Relaxed structures: Ti3V on amorphous ZrO2

The learned potential PET-MAD made the oxide and the electrode by melting and quenching. DFT then relaxed the atoms toward forces of 0.1 eV/Å.

A periodic stack of oxide and electrode (O84Ti55V18Zr42), relaxed in r2SCAN:
199
Lattice="10.5 0 0 0 10.5 0 0 0 25.1206" pbc="T T T"
O 8.93 1.424 0.04
Zr 3.825 2.959 0.004
Zr 5.03 6.606 0.03
O 6.955 5.782 0.132
Zr 1.37 6.478 0.3
Zr 0.144 2.722 0.626
Zr 9.621 9.716 0.806
O 8.338 7.969 0.922
O 3.621 0.903 1
O 0.594 0.655 1.141
O 0.742 4.753 1.095
Zr 7.053 1.517 1.249
O 5.613 3.156 1.187
O 0.491 8.199 1.369
O 5.2 8.523 1.388
O 7.858 10.239 1.837
O 3.036 3.428 1.898
O 8.325 3.18 2.031
Zr 7.048 4.844 1.953
O 5.111 6.011 1.965
O 2.334 6.511 2.235
Zr 2.158 0.531 2.433
Zr 7.189 8.34 2.514
O 2.823 9.157 2.499
O 0.509 2.748 2.685
O 5.846 1.337 3.046
O 7.816 6.367 2.994
Zr 4.098 7.547 2.993
Zr 1.622 4.6 3.098
Zr 4.53 3.037 3.266
Zr 1.119 8.087 3.445
O 6.158 4.234 3.64
O 8.895 8.565 3.701
O 0.295 6.14 3.768
O 0.757 10.223 3.845
O 3.047 1.573 3.937
O 8.313 1.107 4.102
Zr 9.506 2.736 4.08
O 5.734 8.068 4.076
O 3.335 4.571 4.213
O 2.79 7.635 4.614
Zr 9.069 6.695 4.752
Zr 6.423 1.106 5.03
O 0.859 3.617 4.995
O 8.797 4.395 4.955
Zr 9.337 9.984 5.164
O 5.171 2.75 5.388
Zr 1.718 1.42 5.573
O 0.172 8.227 5.567
O 10.168 1.398 5.691
Zr 6.646 4.321 5.694
O 7.18 9.758 5.692
O 7.339 6.334 5.84
Zr 3.213 4.728 6.349
O 5.05 5.647 6.34
Zr 6.092 7.945 6.332
O 2.204 10.127 6.427
Ti 10.408 4.648 6.491
O 7.514 2.117 6.556
O 1.471 5.883 6.619
Zr 2.158 8.018 6.648
O 2.893 2.724 6.669
O 5.274 0.526 6.793
O 4.226 8.176 7.32
Ti 7.245 0.129 7.61
Ti 4.674 2.332 7.633
Ti 9.777 8.223 7.556
Ti 9.82 1.619 7.675
Ti 8.144 6.026 7.733
Ti 1.585 0.039 8.235
Ti 7.554 3.31 8.171
Ti 5.502 5.112 8.266
Ti 4.626 9.949 8.309
Ti 1.759 2.701 8.35
Ti 1.276 5.912 8.679
V 9.942 4.058 9.172
Ti 3.695 7.38 9.238
Ti 7.049 8.323 9.314
V 1.122 8.353 9.447
Ti 9.279 9.989 9.606
Ti 3.549 4.322 9.812
V 9.422 7.069 9.891
V 6.378 0.536 10.019
V 0.38 1.193 10.238
Ti 3.574 1.523 10.187
V 5.791 3.13 10.219
V 7.959 4.928 10.226
Ti 8.377 2.109 10.306
Ti 5.83 6.335 10.81
Ti 4.861 9.261 11.035
Ti 1.393 3.297 11.144
Ti 2.083 10.041 11.226
Ti 0.471 5.892 11.521
V 7.464 9.22 11.94
Ti 10.259 8.704 11.978
Ti 9.376 3.563 12.325
Ti 8.292 6.61 12.294
Ti 2.581 7.815 12.252
Ti 3.703 5.488 12.437
Ti 9.28 0.669 12.534
Ti 6.473 1.368 12.459
Ti 6.395 4.249 12.524
Ti 3.937 2.752 12.578
V 1.46 1.479 12.871
Ti 5.193 7.736 13.347
Ti 3.884 0.047 13.464
V 1.534 4.429 13.497
V 9.544 5.041 14.171
Ti 0.72 7.04 14.285
Ti 0.927 9.999 14.259
Ti 8.768 8.4 14.358
Ti 6.408 9.95 14.54
Ti 7.62 3.044 14.57
Ti 6.79 6.025 14.569
Ti 4.233 4.419 14.83
V 2.647 2.158 14.872
V 5.254 1.894 14.96
Ti 0.032 2.494 14.951
V 3.116 8.666 14.963
V 3.272 6.664 15.157
Ti 8.779 0.515 15.389
Ti 1.352 4.728 15.915
Ti 8.962 6.321 16.213
Ti 6.042 4.345 16.649
Ti 5.329 7.284 16.577
Ti 4.79 10.259 16.629
Ti 0.016 8.62 16.684
Ti 1.925 0.38 16.786
V 8.93 3.613 16.754
Ti 7.66 8.991 16.945
Ti 6.969 1.648 17.231
Ti 3.811 2.737 17.152
V 0.722 2.925 17.541
V 3.473 5.237 17.522
Ti 2.802 8.426 17.533
O 7.297 3.542 17.993
Ti 9.631 0.967 18.078
O 8.949 5.431 18.128
O 5.42 5.72 18.183
O 5.884 0.349 18.332
O 0.81 8.012 18.426
O 1.093 1.135 18.473
Zr 0.518 5.948 18.533
Zr 7.289 6.691 18.86
O 7.782 8.668 18.894
O 3.935 2.182 19.216
O 8.233 1.713 19.27
O 0.539 3.741 19.287
O 2.431 5.644 19.345
Zr 5.55 3.711 19.35
Zr 4.102 0.117 19.507
Zr 8.935 3.818 19.586
Zr 4.119 6.863 19.636
O 3.104 8.708 19.599
Zr 1.104 9.772 19.601
Zr 2.532 3.618 19.841
Zr 7.421 10.454 19.829
O 9.598 10.179 20.019
O 7.16 4.845 20.294
O 5.979 7.327 20.349
O 10.092 5.714 20.602
O 4.379 4.753 20.768
O 2.435 0.53 20.918
O 5.663 10.178 20.989
O 5.986 2.545 21.097
O 9.222 3.382 21.588
O 0.791 8.715 21.597
O 3.655 7.17 21.723
O 2.16 3.519 21.956
O 7.877 0.537 22.071
Zr 9.482 9.551 22.072
Zr 5.726 8.126 22.184
O 7.89 8.244 22.169
Zr 6.517 4.423 22.289
Zr 10.144 5.179 22.536
O 0.029 0.838 22.647
Zr 3.401 5.12 22.625
Zr 5.828 1.297 22.653
Zr 2.027 1.309 22.8
O 8.151 5.558 22.839
Zr 2.39 8.336 22.815
O 4.3 9.359 22.918
O 5.424 6.053 22.993
Zr 8.968 2.087 23.103
O 1.647 6.228 23.129
O 4.738 3.633 23.307
O 3.965 1.317 23.544
O 7.088 2.778 23.455
O 2.127 10.053 23.904
O 10.036 3.611 23.99
O 9.441 9.148 24.062
Zr 8.167 7.251 24.159
O 6.17 8.122 24.194
O 10.056 6.483 24.303
O 1.85 2.503 24.614
O 6.052 0.576 24.795
O 3.419 5.16 24.805
O 3.19 7.795 24.768
Zr 4.239 9.873 24.947

A periodic stack of oxide and electrode (O84Ti55V18Zr42), relaxed in r2SCAN:
199
Lattice="10.5 0 0 0 10.5 0 0 0 25.0408" pbc="T T T"
Zr 7.074 0.891 0.18
O 5.721 6.866 0.154
Zr 2.057 2.952 0.416
Zr 7.049 5.055 0.43
O 3.006 1.088 0.528
O 0.508 4.215 0.818
Zr 9.295 8.392 0.835
O 7.267 2.931 1.068
Zr 9.301 2.818 1.184
O 3.21 6.138 1.261
O 0.337 6.753 1.284
Zr 2.041 7.928 1.519
O 0.555 1.84 1.669
O 8.526 0.613 1.837
O 5.777 0.896 1.816
O 0.419 9.325 1.76
O 3.776 9.388 1.865
O 8.82 4.779 2.018
O 3.449 3.216 2.053
O 6.084 4.995 2.282
Zr 3.822 1.232 2.437
O 8.334 7.655 2.435
Zr 4.059 5.094 2.858
Zr 0.049 0.449 2.997
Zr 0.194 5.565 3.011
O 2.144 0.415 3.343
Zr 7.253 0.891 3.513
O 2.387 7.848 3.476
O 9.03 2.27 3.629
Zr 7.607 4.3 3.579
O 6.176 9.526 3.558
O 2.015 5.185 3.725
O 4.922 6.855 3.808
Zr 4.3 8.712 3.812
O 6.442 2.764 3.946
Zr 7.524 8.142 4.129
O 8.735 9.937 4.183
O 4.239 1.281 4.433
O 10.472 7.037 4.394
O 9.647 4.573 4.49
O 4.369 4.306 4.767
O 7.38 5.971 4.791
O 1.574 2.777 4.919
O 0.356 0.607 5.077
Zr 1.726 7.623 5.443
Zr 2.469 0.939 5.488
O 3.224 9.245 5.479
O 6.813 0.973 5.646
Zr 10.161 2.719 5.63
Zr 5.363 2.417 5.773
Zr 2.49 4.417 5.842
O 8.554 8.061 5.93
O 5.873 8.2 5.916
Zr 5.393 6.03 5.964
Zr 9.257 6.088 6.046
O 3.291 6.478 6.017
Zr 9.554 9.915 6.258
O 6.157 4.176 6.705
O 0.875 6.066 6.734
O 0.764 8.902 6.744
O 9.038 1.395 6.833
O 3.463 2.665 6.864
O 9.054 4.146 6.85
Ti 4.438 9.122 7.182
Ti 7.247 8.419 7.428
Ti 7.25 0.729 7.562
V 4.005 0.984 8.131
Ti 3.015 6.283 8.073
Ti 4.649 4.04 8.167
Ti 7.615 4.083 8.201
Ti 0.13 4.676 8.153
Ti 1.571 10.116 8.28
Ti 2.003 2.715 8.431
Ti 0.435 7.564 8.37
Ti 9.935 1.509 8.6
Ti 5.649 6.904 8.996
V 8.791 9.455 9.348
Ti 8.572 6.567 9.499
Ti 5.96 9.839 9.536
Ti 5.764 2.202 9.608
Ti 3.402 8.569 9.826
V 7.912 1.641 10.062
Ti 2.885 0.785 10.433
V 3.624 3.386 10.456
Ti 6.554 4.73 10.542
Ti 1.073 5.904 10.529
Ti 9.302 4.056 10.571
Ti 0.671 9.105 10.62
Ti 3.962 5.996 10.907
V 0.021 1.026 11.099
Ti 1.268 3.216 11.184
Ti 6.724 7.851 11.449
Ti 8.521 10.147 11.755
Ti 5.641 0.888 11.932
V 9.614 7.504 11.87
V 4.273 9.1 12.435
Ti 8.078 2.558 12.542
Ti 2.126 7.427 12.549
Ti 5.316 3.746 12.588
V 7.54 5.386 12.646
Ti 3.09 2.163 12.917
V 2.848 4.858 12.892
Ti 10.428 5.268 12.923
Ti 1.832 10.298 12.918
Ti 4.926 6.618 13.34
Ti 0.276 2.035 13.623
V 9.926 9.571 13.696
Ti 6.964 9.708 13.828
Ti 8.198 7.079 14.136
Ti 4.63 0.394 14.51
V 6.346 2.438 14.545
Ti 8.877 4.209 14.832
V 1.337 4.119 14.851
Ti 0.375 7.478 14.896
Ti 3.028 8.813 14.871
Ti 3.968 3.65 15.028
Ti 8.562 1.231 15.119
Ti 6.226 5.137 15.235
Ti 2.936 6.153 15.549
Ti 5.83 8 15.514
Ti 2.271 1.274 15.677
V 8.71 9.037 15.896
V 0.302 10.312 15.889
Ti 6.604 0.056 16.522
V 0.303 5.413 16.451
Ti 4.872 2.054 16.814
Ti 10.36 2.611 16.858
Ti 8.264 6.226 16.898
Ti 7.527 3.154 16.999
V 3.881 9.994 17.095
Ti 1.808 8.285 17.181
Ti 2.462 3.49 17.309
V 4.308 7.616 17.442
V 8.87 0.71 17.805
Ti 4.951 4.701 17.758
O 7.954 9.441 17.754
O 0.854 4.611 18.067
O 5.149 0.56 18.159
Ti 1.17 0.64 18.293
O 5.953 3.067 18.415
O 8.88 2.662 18.498
Zr 9.84 8.527 18.561
O 8.868 6.655 18.701
O 4.62 6.21 18.908
Zr 2.475 5.995 19.09
O 1.196 7.742 19.083
Zr 6.189 9.291 19.057
O 3.338 3.965 19.167
O 10.122 0.015 19.397
Zr 3.982 2.066 19.514
O 7.482 0.609 19.677
Zr 10.435 3.799 19.689
Zr 2.907 9.071 19.895
O 2.402 0.757 19.99
O 6.644 7.565 20.016
Zr 7.266 2.853 20.083
O 8.639 4.471 20.409
O 1.2 5.208 20.64
O 4.756 9.752 20.577
O 3.196 7.217 20.711
Zr 8.405 6.527 20.807
O 9.506 8.351 20.886
O 5.561 1.9 21.018
O 6.017 4.417 21.036
Zr 5.152 6.484 21.094
Zr 8.838 10.444 21.119
O 0.609 2.739 21.266
O 8.331 2.029 21.642
O 1.645 9.353 21.612
O 3.237 2.675 21.732
Zr 1.755 0.936 22.002
Zr 5.511 0.204 22.241
O 3.907 5.239 22.25
O 7.23 9.644 22.193
Zr 1.905 4.24 22.34
O 9.75 6.206 22.332
O 7.044 6.616 22.297
Zr 0.694 7.702 22.317
O 10.278 0.54 22.387
Zr 5.031 3.435 22.563
O 3.509 0.206 22.943
O 4.822 7.613 22.897
Zr 9.707 2.628 23.023
O 1.666 6.119 23.387
O 5.978 1.812 23.6
O 1.282 2.243 23.664
Zr 6.747 7.944 23.817
O 5.653 4.608 24.137
O 10.449 8.101 24.067
O 3.142 4.078 24.223
Zr 3.949 6.181 24.219
O 8.825 4.13 24.34
Zr 10.24 5.681 24.35
O 5.65 9.86 24.283
O 8.948 1.58 24.578
O 2.807 8.176 24.679
Zr 3.76 9.896 24.79
O 8.309 6.688 24.856
O 7.906 9.387 24.903

A periodic stack of oxide and electrode (O84Ti55V18Zr42), relaxed in r2SCAN:
199
Lattice="10.5 0 0 0 10.5 0 0 0 25.2307" pbc="T T T"
Zr 4.054 0.53 0.093
O 2.495 2.192 0.191
Zr 7.253 2.083 0.287
O 8.996 3.249 0.333
Zr 3.758 3.967 0.299
O 5.453 5.184 0.37
O 7.031 7.353 0.471
O 5.111 2.356 0.607
O 1.299 8.311 0.605
Zr 6.962 9.475 0.789
O 0.329 0.75 0.97
O 2.673 5.534 1.04
O 9.057 8.983 0.958
O 7.979 0.616 1.571
O 2.819 10.468 1.562
O 5.429 0.235 1.699
O 8.088 5.39 1.695
O 0.188 6.008 1.698
Zr 5.305 6.843 1.659
O 0.699 3.355 1.814
Zr 9.067 7.17 1.976
O 3.954 8.218 2.073
O 7.106 2.976 2.151
Zr 1.922 1.684 2.418
O 3.412 3.395 2.493
Zr 1.934 8.732 2.526
Zr 9.064 3.762 2.579
O 6.458 8.426 2.725
Zr 9.538 10.482 2.681
Zr 5.4 2.202 2.864
Zr 1.71 5.003 2.967
O 10.351 8.469 3.105
O 1.093 0.032 3.432
O 9.572 1.911 3.441
O 5.553 5.978 3.355
O 1.965 6.94 3.48
Zr 4.861 9.751 3.483
O 3.635 1.142 3.818
O 10.425 4.601 4.04
O 8.514 6.952 4.033
O 6.163 0.794 4.135
O 1.569 2.485 4.362
O 8.136 4.011 4.441
O 3.126 9.077 4.367
O 8.559 9.878 4.372
O 5.322 3.345 4.521
Zr 6.43 7.169 4.699
O 2.648 5.023 4.869
Zr 3.389 3.2 5.153
O 5.767 9.053 5.233
Zr 9.775 8.452 5.27
Zr 2.112 0.235 5.364
Zr 10.052 2.649 5.381
Zr 2.53 7.158 5.537
Zr 9.149 5.572 5.607
O 4.572 6.95 5.811
Zr 7.182 0.027 5.905
O 0.412 6.623 5.891
O 8.015 1.871 6.022
Zr 6.729 3.679 5.957
O 1.185 8.943 6.053
O 0.299 0.968 6.152
O 7.037 5.817 6.222
O 3.018 1.714 6.541
O 0.974 3.586 6.879
O 8.885 3.906 6.861
O 4.337 4.047 6.882
O 8.698 9.225 6.854
Ti 4.883 8.674 7.106
Ti 5.152 5.873 7.431
V 7.7 7.489 7.502
Ti 1.193 1.778 7.842
Ti 2.411 4.575 7.91
Ti 0.423 6.867 7.9
V 2.16 9.19 7.859
Ti 3.807 0.637 8.012
Ti 8.022 2.216 8.094
Ti 10.069 4.203 8.382
Ti 5.089 3.131 8.521
Ti 9.114 9.971 8.602
V 6.371 10.345 8.814
Ti 2.945 7.296 8.863
V 6.838 4.778 9.162
V 5.84 7.555 9.336
V 8.728 6.668 9.44
V 2.181 3.015 9.879
V 4.379 9.501 10.016
Ti 1.82 0.163 10.122
Ti 10.166 2.159 10.104
Ti 3.991 5.186 10.214
Ti 1.044 5.542 10.265
Ti 0.297 8.417 10.258
V 6.85 1.72 10.377
V 7.624 8.714 10.502
Ti 4.138 1.497 10.719
Ti 8.348 4.168 10.7
V 6.456 6.243 11.184
Ti 8.991 0.16 11.337
V 5.683 3.659 11.409
Ti 3.469 7.689 11.734
Ti 9.293 6.981 12.058
Ti 6.141 10.495 12.139
Ti 10.346 4.016 12.324
Ti 2.595 3.459 12.366
Ti 0.891 1.237 12.467
Ti 3.324 10.323 12.669
Ti 7.858 2.411 12.807
Ti 1.564 5.959 12.963
Ti 0.953 8.908 13.026
Ti 4.647 5.423 13.107
Ti 5.91 8.055 13.079
Ti 4.867 2.097 13.394
Ti 7.357 5.724 13.486
Ti 8.793 9.374 13.737
Ti 2.825 7.352 14.545
Ti 9.699 1.433 14.588
Ti 10.149 7.035 14.652
V 1.01 3.713 14.751
Ti 2.206 1.46 14.913
Ti 9.155 4.259 14.92
Ti 6.838 0.659 14.982
Ti 6.344 3.737 15.035
V 3.285 4.288 15.008
Ti 4.296 9.696 15.102
V 5.397 6.781 15.444
Ti 7.117 8.275 15.526
Ti 1.109 9.456 15.821
V 4.593 2.002 15.927
V 7.48 5.51 16.503
Ti 8.933 10.187 16.471
Ti 1.341 5.752 16.581
Ti 0.182 1.933 16.988
Ti 7.869 2.54 17.137
Ti 4.85 4.934 17.083
Ti 9.246 7.307 17.073
Ti 3.298 7.851 17.086
Ti 2.554 3.258 17.187
Ti 3.053 0.496 17.295
V 9.739 4.555 17.496
Ti 5.784 9.924 17.471
O 2.107 9.292 17.985
O 1.99 6.63 18.198
Ti 5.882 7.184 18.342
O 1.349 1.679 18.635
O 3.732 3.987 18.67
O 9.935 8.249 18.734
Zr 5.012 2.317 18.836
O 4.374 0.362 18.857
O 7.004 2.642 18.931
Zr 0.459 10.145 19.024
O 6.356 9.177 19.169
Zr 7.582 4.604 19.377
O 9.64 4.743 19.546
Zr 3.443 5.913 19.546
Zr 0.375 6.468 19.583
Zr 3.65 9.112 19.652
Zr 0.492 3.146 19.947
Zr 8.128 8.528 19.879
O 7.203 6.618 19.982
O 4.829 7.41 20.129
O 9.383 10.123 20.521
O 1.981 10.408 20.533
O 1.541 4.951 20.553
O 2.276 7.622 20.724
O 4.375 2.157 20.923
O 9.561 2.363 21.067
O 9.595 7.199 21.117
O 6.453 4.284 21.219
O 4.068 5.325 21.456
Zr 5.867 6.395 21.637
O 4.149 9.713 21.634
O 1.778 2.65 21.738
Zr 2.934 1.003 21.924
O 7.28 8.608 21.904
O 6.925 1.098 21.969
Zr 8.933 0.805 22.08
Zr 5.738 2.777 22.352
Zr 2.484 4.515 22.433
Zr 2.771 8.136 22.622
O 4.808 7.684 22.847
Zr 9.028 7.575 22.938
Zr 5.795 9.722 22.875
O 7.375 6.221 23.101
O 4.581 1.056 23.338
O 0.664 7.898 23.441
O 9.253 9.551 23.39
O 4.011 3.654 23.495
O 2.589 6.309 23.537
O 10.367 1.273 23.635
O 2.265 10.09 23.616
O 6.92 3.469 23.979
O 1.137 4.322 24.131
O 7.071 0.35 24.424
O 9.441 6.318 24.625
Zr 0.385 9.802 24.58
O 5.117 9.333 24.794
Zr 7.493 5.309 24.907
Zr 0.407 2.637 25.031
Zr 1.036 6.378 24.991

A periodic stack of oxide and electrode (O84Ti55V18Zr42), relaxed in r2SCAN:
199
Lattice="10.5 0 0 0 10.5 0 0 0 25.0153" pbc="T T T"
O 6.117 3.737 0.032
Zr 7.282 8.594 0.122
O 8.679 2.946 0.196
Zr 7.732 5.173 0.152
Zr 6.874 1.73 0.331
Zr 4.29 5.684 0.335
O 8.135 10.434 0.278
O 2.278 5.926 0.582
O 10.47 1.235 1.131
O 0.603 3.741 1.225
O 8.385 7.146 1.182
O 4.003 7.699 1.153
O 0.012 9.028 1.406
O 2.702 10.251 1.516
O 3.595 4.062 1.642
O 5.348 1.349 1.671
O 6.245 8.904 1.949
O 5.678 5.895 1.98
O 8.228 4.51 2.077
O 0.402 6.515 2.057
O 7.764 1.667 2.318
Zr 9.478 2.806 2.31
Zr 1.765 4.991 2.387
Zr 1.037 0.132 2.554
Zr 4.114 2.432 2.818
Zr 4.916 7.55 2.947
Zr 9.469 7.79 2.914
Zr 6.783 0.047 3.139
O 2.304 1.608 3.421
Zr 6.841 4.988 3.445
O 8.498 9.503 3.495
O 0.146 4.092 3.75
O 2.977 6.643 3.707
O 10.218 1.471 3.803
O 5.513 3.514 3.81
O 8.031 6.577 4.025
O 0.487 9.322 4.052
O 5.192 1.053 4.245
O 2.755 4.004 4.218
O 5.687 8.856 4.391
O 5.49 6.21 4.611
O 10.379 7.005 4.756
Zr 1.273 2.669 4.942
O 7.889 3.837 4.864
O 7.619 0.819 5.028
Zr 1.795 7.885 4.966
Zr 9.553 5.156 5.276
O 2.805 9.618 5.323
Zr 9.476 10.47 5.329
Zr 6.468 2.46 5.479
Zr 3.775 5.299 5.532
Zr 4.697 10.195 5.723
Zr 6.862 7.473 5.762
O 0.703 1.022 6.109
O 8.468 8.787 6.156
O 4.814 3.644 6.324
O 3.428 7.218 6.341
O 10.225 3.597 6.601
O 8.167 6.038 6.626
Ti 9.884 7.439 6.891
O 5.529 1.142 7.034
Ti 2.158 10.45 7.035
O 5.795 9.01 7.076
Ti 3.765 2.104 7.492
Ti 2.038 7.123 7.822
Ti 0.573 2.081 7.903
Ti 4.79 7.416 7.897
Ti 5.591 4.365 7.968
Ti 0.455 4.998 7.963
Ti 8.533 3.546 8.09
Ti 7.733 9.124 8.053
Ti 7.637 6.384 8.509
Ti 6.635 1.768 8.608
Ti 4.786 10.178 8.63
Ti 0.443 9.516 8.747
Ti 2.873 4.369 8.774
V 8.996 0.768 9.059
Ti 10.011 7.419 9.716
Ti 2.621 0.932 9.811
V 2.954 8.55 9.751
V 4.61 2.768 9.901
V 9.409 4.863 10.134
V 4.454 5.882 10.06
V 1.914 6.181 10.254
Ti 0.999 3.25 10.396
Ti 6.765 4.46 10.358
Ti 5.731 8.004 10.479
Ti 8.255 9.496 10.772
Ti 8.443 2.446 10.866
Ti 0.21 0.446 11.111
Ti 5.925 0.627 11.081
Ti 8.245 6.803 11.614
Ti 3.37 4.284 11.701
Ti 1.167 8.407 11.737
Ti 0.346 5.612 12.146
Ti 3.745 9.698 12.108
V 5.971 6.118 12.443
Ti 3.527 7.018 12.425
Ti 3.036 1.763 12.702
Ti 5.795 3.121 12.662
Ti 8.438 0.667 12.875
Ti 0.227 2.631 12.933
Ti 8.19 4.462 12.879
Ti 6.422 8.996 12.879
Ti 9.44 8.645 13.344
Ti 1.025 10.447 13.672
V 4.81 5.391 14.046
Ti 2.061 4.508 14.104
Ti 5.566 0.608 14.301
V 7.689 2.286 14.424
V 10.055 6.289 14.535
Ti 1.872 7.756 14.632
Ti 7.498 6.96 14.713
V 4.269 2.826 14.835
V 4.908 7.91 14.806
V 3.339 10.06 14.889
Ti 9.738 3.886 15.115
V 1.866 1.757 15.195
V 7.689 9.826 15.264
Ti 9.662 0.984 15.47
Ti 6.787 4.28 15.487
V 9.77 8.203 15.746
Ti 3.488 5.566 16.005
Ti 1.128 9.824 16.426
Ti 6.388 1.751 16.8
Ti 1.565 3.56 16.864
Ti 1.025 6.383 16.899
Ti 5.861 6.587 16.921
Ti 5.742 9.528 16.886
V 3.7 1.04 17.002
Ti 3.418 8.022 16.973
V 4.5 3.538 17.143
Ti 8.757 5.799 17.095
Ti 9.121 2.849 17.385
O 7.571 2.034 18.407
O 0.325 2.983 18.412
O 7.249 6.1 18.441
O 0.348 9.804 18.368
O 2.157 7.125 18.497
Zr 8.441 10.462 18.541
O 10.154 6.504 18.579
O 4.886 7.689 18.562
O 6.488 9.633 18.737
O 2.988 0.651 18.76
Zr 0.959 1.164 19.02
O 4.85 4.048 19.017
Zr 7.001 4.058 19.177
Zr 3.801 5.89 19.258
Zr 0.192 4.737 19.418
Zr 0.599 8.188 19.501
Zr 4.309 9.723 19.569
Zr 6.84 7.688 19.701
Zr 3.7 2.45 19.763
O 8.782 8.695 19.75
O 2.319 4.493 19.949
O 9.577 1.052 20.028
O 8.799 4.298 20.313
O 2.455 9.049 20.309
O 5.705 6.013 20.58
O 4.651 0.844 20.826
O 1.896 1.82 20.806
O 6.696 2.952 21.038
O 5.38 8.637 21.138
O 3.248 6.683 21.236
O 7.397 10.487 21.255
O 0.41 5.437 21.354
O 7.965 7 21.521
O 0.29 8.428 21.512
Zr 8.426 1.785 21.596
O 3.857 3.389 21.678
Zr 8.782 9.003 21.965
Zr 2.37 5.023 22.078
Zr 9.016 5.261 22.136
Zr 2.342 8.294 22.296
Zr 5.62 6.927 22.511
Zr 5.673 10.463 22.547
O 9.55 3.177 22.641
Zr 2.715 1.703 22.693
O 9.419 0.27 22.824
Zr 5.644 3.426 22.803
O 3.337 10.137 22.915
O 7.209 4.872 23.026
O 6.918 8.742 23.087
O 6.973 1.644 23.236
O 4.425 5.188 23.337
O 1.559 6.568 23.257
O 1.848 3.554 23.431
O 4.061 7.789 23.54
O 4.547 1.826 23.563
O 1.116 1.165 23.885
O 9.372 8.353 23.992
O 9.613 5.496 24.224
O 1.515 8.859 24.301
Zr 0.148 2.914 24.393
O 6.297 6.672 24.587
O 5.499 10.058 24.628
Zr 10.235 10.185 24.642
Zr 0.502 7.049 24.974
Zr 3.613 9.358 24.999
